Relaxed structures: P42/mnm MgF2(110) on P-4m2 HgCdTe2(100) [zincblende (110)]

3 cells of MgF2(110) on 2 of HgCdTe2(100), with [1-10] along [001]; the film is strained by +1.5% and +1.1% in the plane and −0.4% along its normal. The learned potential PET-MAD placed the film on the substrate, for up to three pairs of terminations. DFT then relaxed up to 6 Å on each side of the interface, with the rest of the substrate held and the rest of the film rigid, and the same atoms of each slab alone.

The interface (10 Cd, 72 F, 10 Hg, 36 Mg and 20 Te atoms), relaxed in r2SCAN+rVV10:
148
Lattice="0 6.5552 0 -9.2178 0 0 0 0 56" pbc="T T F"
Te -6.916 4.779 7.262
Te -2.307 4.779 7.262
Hg -4.61 6.106 8.06
Hg -0.001 6.106 8.06
Cd -6.911 3.359 9.702
Cd -2.302 3.359 9.702
Te -9.216 1.704 9.804
Te -4.607 1.704 9.804
Hg -4.609 0 12.084
Hg 0 0 12.084
Te -6.913 4.909 12.084
Te -2.304 4.909 12.084
Te -4.609 1.646 14.388
Te 0 1.646 14.388
Cd -6.913 3.278 14.388
Cd -2.304 3.278 14.388
Hg -4.609 0 16.693
Hg 0 0 16.693
Te -6.913 4.909 16.693
Te -2.304 4.909 16.693
Te -4.609 1.646 18.997
Te 0 1.646 18.997
Cd -6.913 3.278 18.997
Cd -2.304 3.278 18.997
Hg -4.609 0 21.302
Hg 0 0 21.302
Te -6.913 4.909 21.302
Te -2.304 4.909 21.302
Te -4.609 1.646 23.606
Te 0 1.646 23.606
Cd -6.913 3.278 23.606
Cd -2.304 3.278 23.606
Hg -9.208 0.009 25.902
Te -6.892 4.957 25.878
Te -2.304 4.96 25.875
Hg -4.598 0.071 25.989
Cd -6.958 3.121 27.954
Cd -2.203 3.148 27.968
Te -9.2 1.46 28.309
Te -4.575 1.659 28.279
F -7.54 4.351 29.921
F -1.459 4.358 29.922
F -4.489 4.457 29.996
Mg -9.106 4.427 31.142
Mg -4.495 1.155 31.21
F -6.068 2.428 31.239
F -2.923 2.427 31.22
Mg -6.014 4.451 31.175
Mg -2.973 4.455 31.183
F -6.069 6.46 31.16
F -2.922 6.464 31.155
Mg -7.583 1.154 31.318
Mg -1.4 1.155 31.297
F -9.097 6.422 31.254
F -9.097 2.438 31.354
F -7.562 4.466 32.484
F -4.494 4.459 32.521
F -1.425 4.465 32.486
F -7.562 1.128 33.243
F -4.493 1.136 33.187
F -1.423 1.13 33.233
Mg -9.103 1.149 34.509
Mg -6.022 1.148 34.494
Mg -2.962 1.148 34.49
F -9.102 3.136 34.474
F -6.03 3.134 34.476
F -2.956 3.134 34.475
Mg -7.566 4.431 34.458
Mg -4.493 4.429 34.476
Mg -1.419 4.431 34.46
F -9.102 5.718 34.494
F -6.028 5.72 34.496
F -2.957 5.72 34.495
F -7.565 1.152 35.761
F -4.493 1.152 35.761
F -1.42 1.152 35.761
F -7.565 4.429 36.452
F -4.493 4.429 36.452
F -1.42 4.429 36.452
Mg -7.565 1.152 37.722
Mg -4.493 1.152 37.722
Mg -1.42 1.152 37.722
F -9.102 2.441 37.722
F -6.029 2.441 37.722
F -2.957 2.441 37.722
Mg -9.102 4.43 37.722
Mg -6.029 4.43 37.722
Mg -2.956 4.43 37.722
F -9.101 6.419 37.722
F -6.029 6.419 37.722
F -2.956 6.419 37.722
F -7.565 4.43 38.992
F -4.493 4.43 38.992
F -1.42 4.43 38.992
F -7.565 1.152 39.683
F -4.493 1.152 39.683
F -1.42 1.152 39.683
Mg -9.102 1.152 40.953
Mg -6.029 1.152 40.953
Mg -2.956 1.152 40.953
F -9.101 3.141 40.953
F -6.029 3.141 40.953
F -2.956 3.141 40.953
Mg -7.565 4.43 40.953
Mg -4.493 4.43 40.953
Mg -1.42 4.43 40.953
F -9.102 5.718 40.953
F -6.029 5.718 40.953
F -2.957 5.718 40.953
F -7.565 1.152 42.223
F -4.493 1.152 42.223
F -1.42 1.152 42.223
F -7.565 4.429 42.914
F -4.493 4.429 42.914
F -1.42 4.429 42.914
Mg -7.565 1.152 44.231
Mg -4.492 1.152 44.231
Mg -1.42 1.152 44.231
F -9.101 2.451 44.197
F -6.028 2.451 44.197
F -2.956 2.451 44.197
Mg -9.102 4.431 44.154
Mg -6.029 4.431 44.154
Mg -2.956 4.431 44.154
F -9.1 6.41 44.195
F -6.028 6.41 44.195
F -2.955 6.41 44.195
F -7.565 4.434 45.44
F -4.493 4.434 45.44
F -1.42 4.434 45.44
F -7.568 1.149 46.197
F -4.496 1.149 46.197
F -1.423 1.149 46.197
Mg -7.563 4.43 47.349
Mg -4.49 4.43 47.349
Mg -1.418 4.43 47.349
Mg -9.104 1.152 47.594
Mg -6.032 1.152 47.594
Mg -2.959 1.152 47.594
F -9.099 3.2 47.552
F -6.026 3.2 47.552
F -2.954 3.2 47.552
F -9.099 5.66 47.556
F -6.026 5.66 47.556
F -2.953 5.66 47.556
F -7.569 1.153 48.729
F -4.496 1.153 48.729
F -1.424 1.153 48.729

The strained slab of P42/mnm MgF2(110) alone (72 F and 36 Mg atoms), relaxed in r2SCAN+rVV10:
108
Lattice="0 6.5552 0 -9.2178 0 0 0 0 32" pbc="T T F"
F -7.561 4.424 6.611
F -4.488 4.424 6.611
F -1.416 4.423 6.611
Mg -9.097 4.424 7.729
Mg -6.025 4.424 7.729
Mg -2.952 4.424 7.729
F -9.097 2.378 7.793
F -6.024 2.378 7.793
F -2.952 2.378 7.793
F -9.097 6.47 7.792
F -6.024 6.47 7.792
F -2.952 6.47 7.792
Mg -7.561 1.146 7.984
Mg -4.488 1.146 7.984
Mg -1.415 1.146 7.984
F -7.561 4.426 9.145
F -4.488 4.425 9.145
F -1.415 4.425 9.145
F -7.561 1.145 9.897
F -4.488 1.145 9.897
F -1.415 1.146 9.897
F -9.097 3.127 11.147
F -6.024 3.127 11.147
F -2.951 3.127 11.147
Mg -7.561 4.424 11.108
Mg -4.488 4.424 11.108
Mg -1.415 4.424 11.108
F -9.097 5.721 11.146
F -6.024 5.721 11.146
F -2.952 5.721 11.147
Mg -9.097 1.146 11.184
Mg -6.024 1.146 11.184
Mg -2.951 1.146 11.184
F -7.56 1.146 12.426
F -4.488 1.146 12.426
F -1.415 1.146 12.426
F -7.561 4.423 13.116
F -4.488 4.423 13.116
F -1.415 4.423 13.116
Mg -7.561 1.146 14.386
Mg -4.488 1.146 14.386
Mg -1.415 1.146 14.386
F -9.097 2.435 14.386
F -6.024 2.435 14.386
F -2.952 2.435 14.386
Mg -9.097 4.423 14.387
Mg -6.024 4.423 14.387
Mg -2.952 4.423 14.387
F -9.097 6.412 14.387
F -6.024 6.412 14.387
F -2.951 6.412 14.387
F -7.56 4.424 15.657
F -4.488 4.424 15.657
F -1.415 4.424 15.657
F -7.561 1.146 16.347
F -4.488 1.146 16.347
F -1.415 1.146 16.347
Mg -9.097 1.146 17.618
Mg -6.024 1.146 17.618
Mg -2.952 1.146 17.618
F -9.097 3.135 17.618
F -6.024 3.135 17.618
F -2.951 3.135 17.618
Mg -7.561 4.423 17.617
Mg -4.488 4.423 17.617
Mg -1.415 4.423 17.617
F -9.097 5.712 17.617
F -6.024 5.712 17.617
F -2.952 5.712 17.617
F -7.56 1.146 18.888
F -4.488 1.146 18.888
F -1.415 1.146 18.888
F -7.561 4.423 19.578
F -4.488 4.423 19.578
F -1.415 4.423 19.578
Mg -9.097 4.425 20.818
Mg -6.024 4.425 20.818
Mg -2.952 4.425 20.818
Mg -7.56 1.146 20.895
Mg -4.488 1.146 20.895
Mg -1.415 1.146 20.895
F -9.096 2.445 20.861
F -6.023 2.445 20.861
F -2.951 2.445 20.861
F -9.095 6.404 20.859
F -6.023 6.404 20.859
F -2.95 6.404 20.859
F -7.561 4.428 22.105
F -4.488 4.428 22.105
F -1.415 4.428 22.105
F -7.564 1.142 22.861
F -4.491 1.142 22.861
F -1.418 1.142 22.861
Mg -7.558 4.424 24.013
Mg -4.486 4.424 24.013
Mg -1.413 4.424 24.013
F -9.094 3.193 24.216
F -6.021 3.193 24.216
F -2.949 3.193 24.216
F -9.094 5.654 24.221
F -6.021 5.654 24.221
F -2.949 5.654 24.221
Mg -9.099 1.146 24.259
Mg -6.027 1.146 24.259
Mg -2.954 1.146 24.259
F -7.564 1.147 25.393
F -4.492 1.147 25.393
F -1.419 1.147 25.393

The interface (10 Cd, 72 F, 10 Hg, 36 Mg and 20 Te atoms), relaxed in r2SCAN+rVV10:
148
Lattice="0 6.5552 0 -9.2178 0 0 0 0 56" pbc="T T F"
Te -9.214 1.51 7.204
Te -4.606 1.51 7.204
Cd -6.91 2.846 8.025
Cd -2.301 2.846 8.025
Hg -9.215 0.12 9.628
Hg -4.606 0.12 9.628
Te -6.912 4.975 9.796
Te -2.304 4.975 9.796
Te -4.609 1.646 12.05
Te 0 1.646 12.05
Cd -6.913 3.278 12.05
Cd -2.304 3.278 12.05
Hg -4.609 0 14.354
Hg 0 0 14.354
Te -6.913 4.909 14.354
Te -2.304 4.909 14.354
Te -4.609 1.646 16.659
Te 0 1.646 16.659
Cd -6.913 3.278 16.659
Cd -2.304 3.278 16.659
Hg -4.609 0 18.963
Hg 0 0 18.963
Te -6.913 4.909 18.963
Te -2.304 4.909 18.963
Te -4.609 1.646 21.268
Te 0 1.646 21.268
Cd -6.913 3.278 21.268
Cd -2.304 3.278 21.268
Hg -4.609 0 23.572
Hg 0 0 23.572
Te -6.913 4.909 23.572
Te -2.304 4.909 23.572
Te -4.593 1.754 25.789
Te -9.208 1.657 25.876
Cd -6.934 3.314 25.92
Cd -2.257 3.327 25.939
Hg -4.603 6.323 27.667
Hg -9.186 6.224 27.83
Te -6.835 4.802 28.284
Te -2.341 4.839 28.287
F -9.068 1.143 29.983
F -5.988 1.185 29.999
F -2.923 1.202 30.008
Mg -7.522 1.212 31.183
Mg -4.457 1.223 31.18
Mg -1.393 1.215 31.187
F -4.465 3.247 31.182
F -1.352 3.232 31.24
F -4.464 5.744 31.218
F -7.56 3.227 31.258
Mg -6.008 4.489 31.324
Mg -2.913 4.487 31.309
F -7.557 5.754 31.341
F -1.355 5.752 31.32
Mg -9.066 4.487 31.428
F -9.068 1.24 32.541
F -5.986 1.228 32.546
F -2.928 1.229 32.549
F -9.068 4.464 33.326
F -5.992 4.473 33.27
F -2.923 4.472 33.262
Mg -9.066 1.21 34.512
Mg -5.993 1.208 34.514
Mg -2.922 1.208 34.515
F -1.388 2.499 34.55
F -7.529 6.468 34.534
F -4.457 6.466 34.534
F -1.386 6.468 34.534
F -7.527 2.499 34.55
F -4.457 2.5 34.552
Mg -7.522 4.483 34.573
Mg -4.456 4.482 34.55
Mg -1.394 4.483 34.571
F -9.066 4.486 35.82
F -5.994 4.486 35.82
F -2.921 4.486 35.82
F -9.066 1.208 36.511
F -5.994 1.208 36.511
F -2.921 1.208 36.511
Mg -7.53 1.208 37.781
Mg -4.457 1.208 37.781
Mg -1.385 1.208 37.781
F -7.53 3.197 37.781
F -4.457 3.197 37.781
F -1.385 3.197 37.781
Mg -9.066 4.486 37.781
Mg -5.994 4.486 37.781
Mg -2.921 4.486 37.781
F -7.53 5.774 37.78
F -4.457 5.774 37.78
F -1.385 5.774 37.78
F -9.066 1.208 39.051
F -5.994 1.208 39.051
F -2.921 1.208 39.051
F -9.066 4.485 39.742
F -5.994 4.485 39.742
F -2.921 4.485 39.742
Mg -9.066 1.208 41.012
Mg -5.994 1.208 41.012
Mg -2.921 1.208 41.012
F -7.53 2.497 41.011
F -4.457 2.497 41.011
F -1.385 2.497 41.011
Mg -7.53 4.486 41.012
Mg -4.457 4.486 41.012
Mg -1.385 4.486 41.012
F -7.53 6.474 41.012
F -4.457 6.474 41.012
F -1.385 6.474 41.012
F -9.066 4.486 42.282
F -5.994 4.486 42.282
F -2.921 4.486 42.282
F -9.066 1.208 42.973
F -5.994 1.208 42.973
F -2.921 1.208 42.973
Mg -7.53 1.209 44.213
Mg -4.457 1.209 44.213
Mg -1.385 1.209 44.213
F -7.529 3.189 44.254
F -4.456 3.189 44.254
F -1.384 3.189 44.254
Mg -9.066 4.486 44.289
Mg -5.993 4.486 44.289
Mg -2.921 4.486 44.289
F -7.529 5.784 44.255
F -4.457 5.784 44.255
F -1.384 5.784 44.255
F -9.066 1.212 45.499
F -5.994 1.212 45.499
F -2.921 1.212 45.499
F -9.069 4.482 46.256
F -5.997 4.482 46.256
F -2.924 4.482 46.256
Mg -9.064 1.208 47.407
Mg -5.991 1.208 47.407
Mg -2.919 1.208 47.407
F -7.527 2.439 47.615
F -4.455 2.439 47.615
F -1.382 2.439 47.615
F -7.527 6.533 47.611
F -4.455 6.533 47.611
F -1.382 6.533 47.611
Mg -7.533 4.486 47.653
Mg -4.46 4.486 47.653
Mg -1.387 4.486 47.653
F -9.07 4.487 48.788
F -5.997 4.487 48.788
F -2.925 4.487 48.788
